Relaxed point defects in Y2HfO5 (Cmcm)

Each is one defect in a periodic cell, named by the atoms that it adds and removes. Nearby atoms may have rearranged, and its site needn't be the most stable one. Unless it was free, the lattice is the bulk crystal's, which may come from another functional.

One O vacancy (Hf10O49Y20, charge +2), loosely relaxed in r2SCAN:
79
Lattice="0 0 -10.8348 0 11.1871 0 10.2271 5.5936 0" pbc="T T T"
Y 0.001 1.6 -10.124
Y 2.041 7.193 -10.102
Y 6.115 7.157 -10.117
Y 4.114 12.751 -10.117
Y 8.187 12.786 -10.102
O 2.051 2.362 -9.903
O 4.074 7.951 -9.866
O 8.178 7.956 -9.904
O 6.154 13.544 -9.866
O 0 8.012 -9.846
O 2.095 5.086 -9.522
O 6.162 5.056 -9.536
O 0.001 10.707 -9.509
O 4.069 10.65 -9.536
O 8.133 10.679 -9.52
O 0.001 2.954 -8.197
Hf 2.108 3.631 -8.152
Hf 8.119 9.223 -8.151
O 4.102 3 -8.137
Hf 6.147 3.629 -8.122
O 2.02 8.598 -8.094
O 6.126 8.593 -8.137
Hf 0 9.243 -8.116
Hf 4.08 9.223 -8.123
O 8.207 14.193 -8.094
O 2.017 5.012 -6.698
O 6.117 5.042 -6.699
O 4.111 10.636 -6.699
O 8.209 10.606 -6.698
O 0 10.65 -6.547
Y -0.001 1.614 -6.418
O 2.053 2.321 -6.429
O 4.09 7.925 -6.379
O 8.173 7.915 -6.427
O 6.138 13.518 -6.378
O 0 7.933 -6.335
Y 2.075 7.11 -6.139
Y 6.126 7.141 -6.141
Y 4.101 12.736 -6.141
Y 8.153 12.703 -6.14
Y 2.03 3.973 -4.718
Y 6.125 4.027 -4.702
Y 0.001 9.411 -4.729
Y 4.102 9.621 -4.701
Y 8.199 9.565 -4.718
O 0.001 2.845 -4.503
O 4.067 3.251 -4.462
O 2.058 8.811 -4.464
O 6.161 8.845 -4.461
O 8.171 14.403 -4.464
O 2 6.088 -4.114
O 6.215 6.141 -4.118
O 4.015 11.735 -4.118
O 8.229 11.681 -4.115
O 2.029 2.693 -2.662
Hf 2.063 7.54 -2.707
Hf 6.118 7.572 -2.7
O 0.001 8.194 -2.718
O 4.094 8.177 -2.721
O 8.199 8.287 -2.661
Hf 8.166 13.132 -2.706
Hf 4.111 13.166 -2.7
O 6.135 13.769 -2.721
Hf 0.001 2.21 -2.521
O 0 0.53 -1.533
O 6.148 6.149 -1.292
O 2.065 6.159 -1.266
O 4.08 11.743 -1.292
O 8.163 11.753 -1.265
O 4.124 3.259 -0.959
O 2.03 8.85 -0.975
O 6.104 8.851 -0.959
O 8.199 14.444 -0.976
O 0 3.345 -0.916
Y 6.16 4.042 -0.711
Y 2.134 4.085 -0.686
Y 0.001 9.613 -0.722
Y 4.069 9.636 -0.712
Y 8.093 9.68 -0.685

One O vacancy (Hf10O49Y20), loosely relaxed in r2SCAN:
79
Lattice="0 0 -10.8348 0 11.1871 0 10.2271 5.5936 0" pbc="T T T"
Y 2.043 7.162 -10.126
Y 6.135 7.153 -10.121
Y 10.225 7.164 -10.104
Y 4.091 12.745 -10.121
Y 8.181 12.758 -10.126
O 2.041 2.358 -9.86
O 4.088 7.939 -9.884
O 8.183 7.952 -9.862
O 6.136 13.533 -9.884
O 10.226 13.53 -9.875
O 6.14 5.047 -9.539
O 2.108 5.058 -9.548
O 0 10.643 -9.543
O 4.086 10.641 -9.539
O 8.117 10.656 -9.548
O 4.114 2.955 -8.127
Hf 2.132 3.65 -8.124
Hf 6.156 3.615 -8.126
O 2.042 8.576 -8.127
O 6.11 8.55 -8.126
Hf 4.067 9.207 -8.127
Hf 8.092 9.244 -8.128
O 8.181 14.173 -8.126
Hf 10.225 14.811 -8.126
O 6.139 5.048 -6.714
O 2.106 5.06 -6.705
O -0.001 10.643 -6.709
O 4.085 10.64 -6.714
O 8.114 10.654 -6.707
O 2.042 2.355 -6.392
O 4.087 7.939 -6.369
O 8.184 7.953 -6.392
O 6.136 13.533 -6.369
O 10.225 13.53 -6.379
Y -0.001 1.572 -6.149
Y 2.043 7.162 -6.127
Y 6.134 7.153 -6.132
Y 4.09 12.745 -6.131
Y 8.181 12.756 -6.127
Y 2.039 4.031 -4.701
Y 6.132 4.029 -4.7
Y -0.001 9.628 -4.702
Y 4.093 9.622 -4.7
Y 8.185 9.628 -4.7
O 4.086 3.25 -4.458
O 2.045 8.848 -4.456
O 6.139 8.843 -4.459
O 10.225 8.841 -4.456
O 8.18 14.443 -4.456
O 2.032 6.139 -4.121
O 6.133 6.137 -4.124
O 10.224 6.141 -4.129
O 4.092 11.73 -4.124
O 8.196 11.734 -4.121
Hf 0 1.976 -2.71
O 2.045 2.608 -2.709
Hf 2.04 7.572 -2.709
Hf 6.137 7.57 -2.709
O -0.001 8.213 -2.708
O 4.091 8.207 -2.709
O 8.18 8.203 -2.71
Hf 4.089 13.163 -2.709
Hf 8.186 13.166 -2.709
O 6.134 13.8 -2.709
O 0 0.549 -1.29
O 2.031 6.139 -1.297
O 6.132 6.137 -1.295
O 4.091 11.731 -1.295
O 8.194 11.733 -1.296
O 0 3.247 -0.963
O 4.087 3.25 -0.96
O 2.046 8.848 -0.962
O 6.139 8.843 -0.96
O 8.181 14.443 -0.963
Y 2.04 4.032 -0.72
Y 6.133 4.029 -0.718
Y -0.001 9.63 -0.715
Y 4.092 9.623 -0.718
Y 8.186 9.625 -0.718

One O vacancy (Hf10O49Y20, charge +1, atomic moments summing to 0.4 μB), loosely relaxed in r2SCAN:
79
Lattice="0 0 -10.8348 0 11.1871 0 10.2271 5.5936 0" pbc="T T T"
Y 0.001 1.572 -10.116
Y 2.041 7.17 -10.11
Y 6.128 7.154 -10.118
Y 4.1 12.748 -10.117
Y 8.186 12.763 -10.11
O 2.045 2.353 -9.891
O 4.084 7.943 -9.872
O 8.183 7.947 -9.891
O 0 7.972 -9.862
O 6.143 13.537 -9.871
O 2.064 5.06 -9.535
O 6.151 5.051 -9.54
O 4.079 10.645 -9.539
O 0.001 10.668 -9.528
O 8.163 10.654 -9.535
O 0 2.941 -8.139
O 4.094 2.993 -8.133
Hf 2.074 3.624 -8.137
Hf 6.143 3.623 -8.124
O 2.034 8.585 -8.113
O 6.133 8.585 -8.133
Hf 0 9.224 -8.118
Hf 4.084 9.217 -8.125
Hf 8.152 9.217 -8.137
O 8.194 14.18 -8.113
O 2.027 5.034 -6.705
O 6.128 5.044 -6.705
O 4.1 10.638 -6.705
O 8.199 10.628 -6.705
O 0 10.651 -6.644
O 2.051 2.332 -6.402
O 4.09 7.931 -6.379
O 8.176 7.926 -6.401
O 6.137 13.525 -6.379
Y 0 1.591 -6.257
O 0 7.96 -6.34
Y 2.054 7.141 -6.136
Y 6.131 7.147 -6.137
Y 4.097 12.741 -6.137
Y 8.174 12.735 -6.135
Y 2.04 4.001 -4.708
Y 6.137 4.03 -4.7
Y 0.001 9.55 -4.704
Y 4.091 9.624 -4.7
Y 8.188 9.595 -4.709
O 0.001 3.069 -4.488
O 4.083 3.25 -4.459
O 2.044 8.833 -4.461
O 6.146 8.843 -4.46
O 8.185 14.426 -4.461
O 2.023 6.114 -4.12
O 6.14 6.14 -4.121
O 4.087 11.734 -4.121
O 8.208 11.707 -4.121
O 2.034 2.641 -2.688
Hf 2.052 7.557 -2.71
Hf 6.122 7.569 -2.707
O 0.001 8.203 -2.72
O 4.092 8.193 -2.714
O 8.194 8.235 -2.689
Hf 8.178 13.15 -2.71
Hf 4.108 13.163 -2.706
O 6.138 13.784 -2.714
Hf 0.001 2.087 -2.623
O 0 0.549 -1.373
O 2.054 6.146 -1.285
O 6.14 6.145 -1.293
O 4.088 11.739 -1.292
O 8.175 11.74 -1.284
O 0.001 3.27 -0.974
O 4.108 3.256 -0.96
O 2.038 8.843 -0.966
O 6.121 8.849 -0.961
O 8.191 14.437 -0.966
Y 6.151 4.038 -0.716
Y 2.087 4.055 -0.707
Y 0.001 9.619 -0.725
Y 4.077 9.632 -0.716
Y 8.141 9.649 -0.707

One O vacancy (Hf10O49Y20, charge -2, atomic moments summing to 1.1 μB), loosely relaxed in r2SCAN:
79
Lattice="0 0 -10.8348 0 11.1871 0 10.2271 5.5936 0" pbc="T T T"
Y 0.001 1.593 -10.061
Y 2.028 7.17 -10.131
Y 6.127 7.166 -10.118
Y 4.102 12.76 -10.118
Y 8.201 12.763 -10.131
O 2.064 2.347 -9.857
O 0.001 7.927 -9.865
O 4.083 7.943 -9.876
O 8.164 7.942 -9.858
O 6.145 13.536 -9.876
O 2.073 5.061 -9.552
O 8.153 10.655 -9.551
O 6.147 5.056 -9.542
O 0 10.647 -9.539
O 4.084 10.649 -9.542
O 4.111 2.997 -8.131
O 0 3.079 -8.141
Hf 2.053 3.643 -8.129
Hf 6.149 3.622 -8.123
O 2.052 8.589 -8.131
O 6.117 8.588 -8.131
Hf 0 9.217 -8.124
Hf 4.078 9.216 -8.124
Hf 8.174 9.236 -8.128
O 8.176 14.183 -8.131
O 2.061 5.054 -6.702
O 6.155 5.054 -6.709
O 0.001 10.625 -6.678
O 4.075 10.648 -6.709
O 8.166 10.648 -6.702
O 2.06 2.357 -6.421
O 0 7.884 -6.439
O 4.084 7.943 -6.381
O 8.167 7.951 -6.419
O 6.144 13.537 -6.381
Y 0 1.54 -6.158
Y 2.023 7.165 -6.119
Y 6.131 7.162 -6.129
Y 4.097 12.756 -6.128
Y 8.205 12.759 -6.118
Y 2.033 3.992 -4.693
Y 6.167 4.043 -4.685
Y 4.061 9.637 -4.684
Y 8.195 9.586 -4.693
Y 0.001 9.748 -4.566
O 0.001 3.185 -4.473
O 4.103 3.248 -4.473
O 2.034 8.795 -4.473
O 6.125 8.841 -4.473
O 8.194 14.391 -4.471
O 2.049 6.102 -4.116
O 5.961 6.146 -4.126
O 4.267 11.74 -4.124
O 8.178 11.695 -4.116
Hf 0 1.773 -2.8
O 2.077 2.607 -2.71
Hf 2.031 7.546 -2.716
Hf 6.132 7.567 -2.715
O 0.001 8.045 -2.69
O 4.087 8.237 -2.705
O 8.153 8.202 -2.71
Hf 8.197 13.14 -2.716
Hf 4.097 13.162 -2.715
O 6.142 13.832 -2.706
O 2.082 6.126 -1.294
O 6.115 6.142 -1.29
O 4.115 11.736 -1.289
O 8.146 11.719 -1.293
O 0.002 0.66 -1.156
O 2.039 8.827 -0.951
O 6.122 8.838 -0.951
O 8.19 14.421 -0.952
O 4.108 3.245 -0.95
O 0.001 3.291 -0.933
Y 0.001 9.709 -0.857
Y 2.026 4.012 -0.742
Y 6.153 4.033 -0.729
Y 4.076 9.626 -0.73
Y 8.202 9.606 -0.742

One O vacancy (Hf10O49Y20, charge -1, atomic moments summing to 0.5 μB), relaxed in r2SCAN:
79
Lattice="0 0 -10.8348 0 11.1871 0 10.2271 5.5936 0" pbc="T T T"
Y 0.001 1.572 -10.122
Y 2.041 7.154 -10.115
Y 6.131 7.163 -10.114
Y 8.186 12.748 -10.115
Y 4.097 12.756 -10.113
O 2.051 2.342 -9.879
O 0 7.937 -9.87
O 4.084 7.938 -9.873
O 8.177 7.936 -9.88
O 6.144 13.532 -9.873
O 2.056 5.051 -9.549
O 6.144 5.053 -9.537
O 0.001 10.646 -9.534
O 4.085 10.646 -9.537
O 8.17 10.645 -9.548
O 0 3.006 -8.15
O 4.1 2.992 -8.133
Hf 2.045 3.622 -8.13
Hf 6.141 3.619 -8.12
O 2.044 8.576 -8.125
O 6.127 8.583 -8.133
Hf 0 9.211 -8.113
Hf 4.086 9.211 -8.12
Hf 8.182 9.215 -8.13
O 8.184 14.171 -8.124
O 2.039 5.049 -6.71
O 6.15 5.05 -6.707
O 0.002 10.629 -6.683
O 4.078 10.644 -6.708
O 8.188 10.643 -6.711
O 2.055 2.361 -6.409
O 0 7.932 -6.383
O 4.085 7.939 -6.38
O 8.172 7.955 -6.407
O 6.141 13.533 -6.38
Y 0 1.542 -6.141
Y 2.037 7.153 -6.122
Y 6.134 7.159 -6.126
Y 8.191 12.747 -6.122
Y 4.092 12.752 -6.125
Y 2.04 4.003 -4.696
Y 6.156 4.05 -4.688
Y 4.071 9.643 -4.688
Y 8.187 9.597 -4.696
Y 0.001 9.666 -4.655
O 0.001 3.171 -4.466
O 4.1 3.25 -4.469
O 2.041 8.801 -4.466
O 6.128 8.845 -4.469
O 8.187 14.397 -4.466
O 2.025 6.114 -4.111
O 5.961 6.15 -4.119
O 4.266 11.744 -4.117
O 8.203 11.708 -4.111
Hf 0.001 1.894 -2.752
O 2.076 2.653 -2.699
Hf 2.042 7.562 -2.712
Hf 6.13 7.574 -2.712
O 0.001 8.198 -2.699
O 4.081 8.229 -2.699
O 8.153 8.248 -2.699
Hf 4.099 13.168 -2.711
Hf 8.186 13.156 -2.712
O 6.148 13.823 -2.699
O 0.002 0.543 -1.285
O 2.046 6.137 -1.291
O 6.14 6.147 -1.289
O 4.087 11.741 -1.288
O 8.181 11.731 -1.29
O 0.001 3.237 -0.961
O 4.107 3.253 -0.944
O 2.041 8.833 -0.948
O 6.122 8.847 -0.946
O 8.187 14.428 -0.948
Y 2.039 4.022 -0.739
Y 6.147 4.039 -0.717
Y 0.001 9.632 -0.73
Y 4.081 9.632 -0.718
Y 8.189 9.616 -0.739

N in place of one O atom (Hf10NO49Y20, charge +1), loosely relaxed in r2SCAN:
80
Lattice="0 0 -10.8348 0 11.1871 0 10.2271 5.5936 0" pbc="T T T"
Y 2.037 7.154 -10.119
Y 6.116 7.157 -10.091
Y 8.191 12.747 -10.12
Y 4.112 12.751 -10.091
O 4.077 7.942 -9.863
O 0 7.975 -9.933
O 6.15 13.535 -9.863
Y 0.001 1.627 -9.848
O 2.062 2.333 -9.805
O 8.166 7.927 -9.806
O 0.001 10.668 -9.72
O 2.008 5.046 -9.514
O 6.12 5.055 -9.534
O 4.11 10.649 -9.534
O 8.218 10.639 -9.515
Hf -0.001 9.252 -8.177
O 8.2 14.203 -8.15
O 4.103 3.006 -8.098
Hf 2.092 3.634 -8.079
Hf 6.148 3.635 -8.116
O 2.027 8.61 -8.149
O 6.125 8.599 -8.098
Hf 4.079 9.229 -8.116
Hf 8.135 9.227 -8.079
O 0.001 2.948 -8.043
O -0.001 10.7 -6.773
O 2.086 5.074 -6.699
O 6.156 5.061 -6.696
O 4.074 10.655 -6.697
O 8.144 10.667 -6.7
O 0 7.985 -6.427
O 4.08 7.952 -6.376
O 6.148 13.545 -6.376
O 2.05 2.358 -6.338
O 8.178 7.952 -6.338
Y 2.045 7.182 -6.15
Y 6.122 7.162 -6.111
Y 4.106 12.756 -6.11
Y 8.183 12.776 -6.149
Y 0.001 1.569 -6.042
Y 6.157 4.047 -4.687
Y 2.101 4.067 -4.698
Y 0 9.56 -4.702
Y 4.072 9.641 -4.686
Y 8.127 9.66 -4.698
O 0.001 3.328 -4.454
O 4.116 3.262 -4.444
O 2.046 8.823 -4.444
O 6.113 8.854 -4.444
O 8.182 14.418 -4.444
O 2.077 6.15 -4.141
O 6.139 6.155 -4.099
O 4.091 11.749 -4.098
O 8.149 11.744 -4.142
N 0.005 0.504 -3.947
Hf 0.001 2.185 -2.776
O 2.042 2.727 -2.692
Hf 2.064 7.535 -2.703
Hf 6.13 7.587 -2.692
O 0 8.124 -2.716
O 4.102 8.193 -2.685
O 8.187 8.319 -2.692
Hf 8.165 13.128 -2.703
Hf 4.1 13.181 -2.692
O 6.126 13.787 -2.684
O 10.223 5.71 -2.472
O 2.032 6.099 -1.288
O 6.187 6.156 -1.276
O 8.199 11.692 -1.288
O 4.039 11.75 -1.276
O 2.045 8.83 -0.971
O 8.184 14.423 -0.971
O 4.088 3.262 -0.922
O 6.141 8.855 -0.923
O 0.001 2.988 -0.836
Y 0 9.576 -0.837
Y 2.049 4.003 -0.662
Y 6.143 4.04 -0.705
Y 4.085 9.634 -0.706
Y 8.179 9.596 -0.662

N in place of one O atom (Hf10NO49Y20, atomic moments summing to 0.7 μB), loosely relaxed in r2SCAN:
80
Lattice="0 0 -10.8348 0 11.1871 0 10.2271 5.5936 0" pbc="T T T"
Y 0 1.58 -10.141
Y 6.117 7.136 -10.122
Y 2.038 7.154 -10.121
Y 4.11 12.729 -10.121
Y 8.189 12.748 -10.121
O 2.071 2.33 -9.888
O 0 7.948 -9.878
O 4.077 7.934 -9.887
O 8.156 7.924 -9.887
O 6.15 13.528 -9.887
O 2.095 5.047 -9.544
O 6.131 5.035 -9.543
O 4.097 10.628 -9.542
O 8.133 10.642 -9.543
O 0.001 10.66 -9.541
O 4.129 2.938 -8.127
N -0.001 3.111 -8.127
Hf 2.123 3.618 -8.127
Hf 6.157 3.607 -8.128
O 6.097 8.532 -8.127
O 2.038 8.574 -8.127
Hf 0 9.225 -8.127
Hf 4.069 9.2 -8.127
Hf 8.103 9.213 -8.127
O 8.189 14.169 -8.127
O 2.094 5.047 -6.711
O 6.13 5.035 -6.712
O 4.097 10.628 -6.712
O 8.134 10.642 -6.711
O 0 10.659 -6.713
O 2.071 2.33 -6.367
O 0 7.948 -6.377
O 4.077 7.934 -6.368
O 8.155 7.925 -6.367
O 6.15 13.528 -6.368
Y 0 1.58 -6.114
Y 6.117 7.136 -6.133
Y 2.038 7.154 -6.133
Y 4.11 12.729 -6.133
Y 8.189 12.748 -6.133
Y 2.06 4.031 -4.699
Y 6.143 4.027 -4.697
Y 0 9.636 -4.701
Y 4.084 9.619 -4.697
Y 8.167 9.625 -4.7
O 4.101 3.241 -4.458
O 0 3.261 -4.455
O 2.04 8.843 -4.459
O 6.127 8.835 -4.458
O 8.187 14.438 -4.458
O -0.001 0.559 -4.122
O 2.038 6.138 -4.125
O 6.126 6.132 -4.122
O 4.101 11.725 -4.122
O 8.189 11.732 -4.125
Hf 0 1.993 -2.71
O 2.05 2.612 -2.71
Hf 2.039 7.568 -2.71
Hf 6.13 7.565 -2.71
O 0 8.213 -2.71
O 4.085 8.198 -2.71
O 8.177 8.207 -2.71
Hf 4.098 13.158 -2.71
Hf 8.189 13.162 -2.71
O 6.142 13.789 -2.71
O -0.001 0.559 -1.297
O 2.038 6.138 -1.295
O 6.126 6.132 -1.298
O 4.1 11.725 -1.298
O 8.189 11.731 -1.295
O 4.101 3.241 -0.962
O 0 3.261 -0.965
O 2.04 8.844 -0.961
O 6.127 8.835 -0.961
O 8.187 14.438 -0.962
Y 2.06 4.031 -0.72
Y 6.142 4.026 -0.723
Y 0 9.636 -0.718
Y 4.084 9.619 -0.722
Y 8.167 9.625 -0.72

N in place of one O atom (Hf10NO49Y20, charge +3, atomic moments summing to 1.5 μB), loosely relaxed in r2SCAN:
80
Lattice="0 0 -10.8348 0 11.1871 0 10.2271 5.5936 0" pbc="T T T"
Y 2.018 7.247 -10.073
Y 6.121 7.177 -10.103
Y 10.217 7.176 -10.094
Y 4.067 12.742 -10.121
Y 8.151 12.805 -10.091
O 2.025 2.411 -9.904
O 4.075 7.962 -9.851
O 8.196 7.995 -9.912
O 6.091 13.566 -9.897
O 10.191 13.614 -9.825
O 2.085 5.115 -9.494
O 6.126 5.065 -9.543
O 0.024 10.716 -9.483
O 4.059 10.668 -9.528
O 8.153 10.686 -9.527
O 0.001 2.961 -8.14
O 4.073 2.986 -8.134
Hf 2.082 3.629 -8.127
Hf 6.114 3.648 -8.122
O 2.01 8.617 -8.093
O 6.14 8.606 -8.124
Hf 4.069 9.233 -8.119
Hf 8.129 9.248 -8.13
O 8.157 14.207 -8.098
Hf 10.196 14.854 -8.09
O 2.023 5.058 -6.699
O 6.073 5.055 -6.693
O 4.008 10.655 -6.709
O 8.166 10.66 -6.702
O 10.148 16.292 -6.594
O 2.05 2.38 -6.386
O 4.091 7.943 -6.386
O 8.192 7.961 -6.37
O 6.106 13.56 -6.352
Y 0.01 1.639 -6.301
O 10.213 13.574 -6.338
Y 2.05 7.181 -6.139
Y 6.13 7.161 -6.142
Y 4.095 12.733 -6.148
Y 8.15 12.772 -6.125
Y 2.013 4.079 -4.782
Y 6.104 4.045 -4.704
Y 0.015 9.518 -4.725
Y 4.107 9.606 -4.726
Y 8.142 9.652 -4.726
O 2.05 8.826 -4.469
O 6.135 8.827 -4.462
O 10.226 8.667 -4.369
O 8.172 14.48 -4.444
O 3.974 3.211 -4.286
O 4.42 11.689 -4.182
O 2 6.132 -4.105
O 6.153 6.137 -4.114
O 8.258 11.741 -4.117
N 1.046 11.727 -3.906
O 1.816 1.328 -3.295
Hf 2.035 7.583 -2.695
Hf 6.012 7.557 -2.695
O 4.05 8.213 -2.703
O 8.057 8.231 -2.667
O 0.013 8.258 -2.7
Hf 4.417 13.032 -2.739
Hf 8.264 13.163 -2.698
O 6.238 13.769 -2.704
Hf 9.906 7.665 -2.565
O 6.052 6.149 -1.277
O 9.975 6.149 -1.333
O 4.15 11.713 -1.281
O 8.204 11.766 -1.267
O 2.023 6.198 -1.248
O 3.993 3.226 -1.148
O 0.09 3.321 -1.137
O 2.013 8.879 -0.944
O 6.109 8.861 -0.948
O 8.167 14.464 -0.945
Y 6.11 4.05 -0.71
Y 4.067 9.623 -0.686
Y 8.096 9.702 -0.671
Y 10.196 15.229 -0.669
Y 2.108 4.171 -0.591

N in place of one O atom (Hf10NO49Y20, charge +2, atomic moments summing to 0.7 μB), loosely relaxed in r2SCAN:
80
Lattice="0 0 -10.8348 0 11.1871 0 10.2271 5.5936 0" pbc="T T T"
Y 0.005 1.632 -10.058
Y 2.056 7.166 -10.107
Y 6.117 7.154 -10.135
Y 4.121 12.747 -10.137
Y 8.18 12.76 -10.107
O 2.062 2.347 -9.895
O 4.081 7.947 -9.881
O 8.175 7.942 -9.895
O 0.004 7.985 -9.866
O 6.155 13.54 -9.88
O 6.15 5.056 -9.56
O 4.09 10.649 -9.561
O 0.005 10.698 -9.573
O 2.085 5.061 -9.549
O 8.154 10.655 -9.548
O 0.005 2.932 -8.183
Hf 2.133 3.635 -8.155
Hf 8.103 9.229 -8.154
O 4.114 3.006 -8.147
Hf 6.16 3.637 -8.139
O 2.023 8.616 -8.125
O 6.123 8.599 -8.147
Hf 4.076 9.231 -8.139
Hf 0.005 9.264 -8.111
O 8.214 14.21 -8.125
O 2.048 5.047 -6.737
O 6.136 5.052 -6.718
O 4.101 10.646 -6.718
O 8.188 10.641 -6.736
O 0.006 10.681 -6.577
Y 0.005 1.641 -6.363
O 2.065 2.34 -6.425
O 4.082 7.941 -6.397
O 8.172 7.933 -6.425
O 0.005 7.97 -6.367
O 6.155 13.534 -6.397
Y 2.053 7.154 -6.155
Y 6.115 7.151 -6.156
Y 4.122 12.744 -6.156
Y 8.184 12.748 -6.154
Y 2.09 4.024 -4.756
Y 8.148 9.617 -4.756
Y 6.151 4.033 -4.716
Y 0.005 9.505 -4.651
Y 4.086 9.627 -4.716
O 0.005 3.069 -4.555
O 4.102 3.254 -4.481
O 2.048 8.818 -4.454
O 6.136 8.847 -4.481
O 8.189 14.411 -4.454
O 2.047 6.107 -4.146
O 6.191 6.147 -4.139
O 4.044 11.741 -4.139
O 8.192 11.7 -4.146
N 0.005 0.119 -2.93
Hf 0.006 2.269 -2.696
O 2.025 2.712 -2.724
Hf 2.069 7.519 -2.718
Hf 6.115 7.576 -2.726
O 0.005 8.095 -2.711
O 4.104 8.174 -2.727
O 8.212 8.304 -2.723
Hf 8.169 13.112 -2.718
Hf 4.123 13.17 -2.726
O 6.133 13.766 -2.726
O 0.004 0.457 -1.585
O 2.068 6.133 -1.281
O 6.18 6.148 -1.315
O 4.054 11.741 -1.315
O 8.168 11.727 -1.28
O 4.114 3.254 -0.978
O 2.046 8.826 -0.981
O 6.124 8.847 -0.978
O 8.191 14.419 -0.981
O 0.005 3.235 -0.913
Y 6.156 4.037 -0.73
Y 2.108 4.054 -0.706
Y 0.005 9.501 -0.725
Y 4.082 9.631 -0.731
Y 8.129 9.649 -0.706

N in place of one O atom (Hf20NO99Y40, charge -1), loosely relaxed in r2SCAN:
160
Lattice="6.1363 -5.5936 10.8348 6.1363 -5.5936 -10.8348 14.3179 5.5936 0" pbc="T T T"
Y 10.222 -4.035 -10.113
O 12.272 -3.253 -9.88
O 20.449 -0.563 -9.564
O 10.231 -2.616 -8.128
O 14.314 -2.616 -8.129
O 18.395 -2.623 -8.138
Hf 12.267 -1.981 -8.126
Hf 16.362 -1.98 -8.128
O 20.451 -0.573 -6.757
O 10.216 -6.14 -6.701
O 12.28 -0.551 -6.71
O 16.37 -0.55 -6.713
O 12.272 -3.256 -6.377
O 16.359 -3.255 -6.381
O 4.089 -3.242 -6.38
O 8.183 -3.243 -6.379
Y 6.135 -4.077 -6.075
Y 10.218 -4.032 -6.125
Y 14.319 -4.032 -6.133
Y 18.406 -4.044 -6.138
Y 16.371 1.561 -6.132
Y 10.217 -7.152 -4.693
Y 8.177 -1.567 -4.688
Y 12.272 -1.564 -4.696
Y 16.369 -1.558 -4.698
Y 20.452 -1.563 -4.708
O 18.394 -2.379 -4.469
O 22.509 -2.379 -4.467
O 10.235 -2.345 -4.46
O 14.32 -2.343 -4.461
O 6.138 -2.277 -4.437
N 6.135 -5.085 -4.112
O 18.401 -5.063 -4.118
O 10.263 -5.047 -4.115
O 14.31 -5.045 -4.118
O 12.271 0.544 -4.126
O 16.328 0.545 -4.124
Hf 6.136 -3.677 -2.755
O 10.227 -8.578 -2.704
Hf 10.215 -3.613 -2.703
Hf 14.317 -3.612 -2.705
Hf 18.414 -3.62 -2.713
Hf 22.49 -3.621 -2.712
O 4.072 -2.968 -2.698
O 8.204 -2.966 -2.694
O 12.278 -2.97 -2.703
O 16.359 -2.981 -2.704
O 20.452 -3.012 -2.703
Hf 12.277 1.974 -2.709
Hf 16.377 1.978 -2.708
O 14.314 2.614 -2.709
O 18.397 -5.051 -1.292
O 22.505 -5.051 -1.291
O 10.23 -5.049 -1.288
O 14.311 -5.048 -1.292
O 4.082 0.55 -1.289
O 8.182 0.55 -1.29
O 12.269 0.541 -1.295
O 16.364 0.541 -1.293
O 6.136 -5.007 -1.209
O 12.272 -7.935 -0.954
O 16.361 -7.932 -0.958
O 18.412 -2.34 -0.963
O 22.496 -2.338 -0.964
O 12.268 3.247 -0.96
O 16.359 3.242 -0.951
O 6.139 -2.303 -0.876
O 10.237 -2.349 -0.941
O 14.32 -2.344 -0.95
Y 10.225 -7.157 -0.715
Y 14.315 -7.157 -0.711
Y 18.404 -7.154 -0.719
Y 4.105 -1.568 -0.721
Y 8.172 -1.568 -0.72
Y 12.272 -1.566 -0.714
Y 16.367 -1.563 -0.72
Y 20.454 -1.523 -0.742
Y 14.32 4.027 -0.724
Y 12.268 -9.634 0.73
Y 6.136 -4.013 0.739
Y 10.228 -4.034 0.723
Y 14.325 -4.036 0.722
Y 18.417 -4.031 0.712
Y 22.494 -4.027 0.714
Y 8.182 1.558 0.718
Y 12.268 1.555 0.719
Y 16.363 1.56 0.718
O 14.312 2.323 0.94
O 10.222 -8.851 0.957
O 14.316 -8.85 0.958
O 4.083 -3.25 0.978
O 12.278 -3.26 0.967
O 16.369 -3.258 0.958
O 8.194 -3.249 0.985
O 20.453 -3.249 0.954
O 10.222 2.342 0.951
O 10.222 -6.141 1.292
O 14.333 -6.141 1.293
O 18.415 -6.141 1.293
O 22.491 -6.14 1.292
O 12.276 -0.552 1.298
O 16.368 -0.553 1.294
O 20.455 -0.551 1.304
O 4.083 -0.542 1.303
O 8.2 -0.54 1.306
O 12.273 -8.17 2.679
Hf 10.239 -7.574 2.716
Hf 14.306 -7.576 2.718
O 6.139 -2.586 2.73
O 10.235 -2.612 2.722
O 14.323 -2.616 2.714
O 18.411 -2.618 2.709
O 22.498 -2.616 2.706
Hf 4.084 -1.976 2.713
Hf 8.187 -1.972 2.715
Hf 12.274 -1.983 2.713
Hf 16.37 -1.983 2.707
Hf 20.462 -1.978 2.703
O 16.364 2.975 2.706
Hf 14.316 3.598 2.702
O 10.224 -6.134 4.122
O 14.326 -6.137 4.123
O 12.269 -0.561 4.131
O 16.381 -0.56 4.127
O 8.193 -0.545 4.138
O 20.455 -0.547 4.128
O 14.313 2.284 4.407
O 4.09 -3.256 4.459
O 8.181 -3.25 4.467
O 12.276 -3.261 4.465
O 16.368 -3.26 4.459
O 20.456 -3.256 4.461
Y 6.133 -4.031 4.7
Y 10.224 -4.036 4.703
Y 14.324 -4.041 4.702
Y 18.416 -4.038 4.697
Y 16.36 1.553 4.696
Y 10.235 -7.16 6.144
Y 8.18 -1.559 6.143
Y 12.271 -1.566 6.141
Y 16.364 -1.568 6.137
Y 20.458 -1.565 6.134
O 6.132 -2.342 6.378
O 10.225 -2.34 6.381
O 14.318 -2.344 6.377
O 18.41 -2.347 6.374
O 22.496 -2.345 6.374
O 6.13 -5.047 6.713
O 10.205 -5.042 6.712
O 14.332 -5.044 6.712
O 16.36 0.529 6.716
Hf 6.128 -3.616 8.133
Hf 10.219 -3.62 8.13
Hf 14.321 -3.621 8.128
O 8.177 -2.98 8.129
O 12.271 -2.991 8.127
O 16.365 -2.985 8.126
O 6.132 -5.047 9.542
O 14.315 -2.338 9.873
Y 16.361 -1.561 10.116
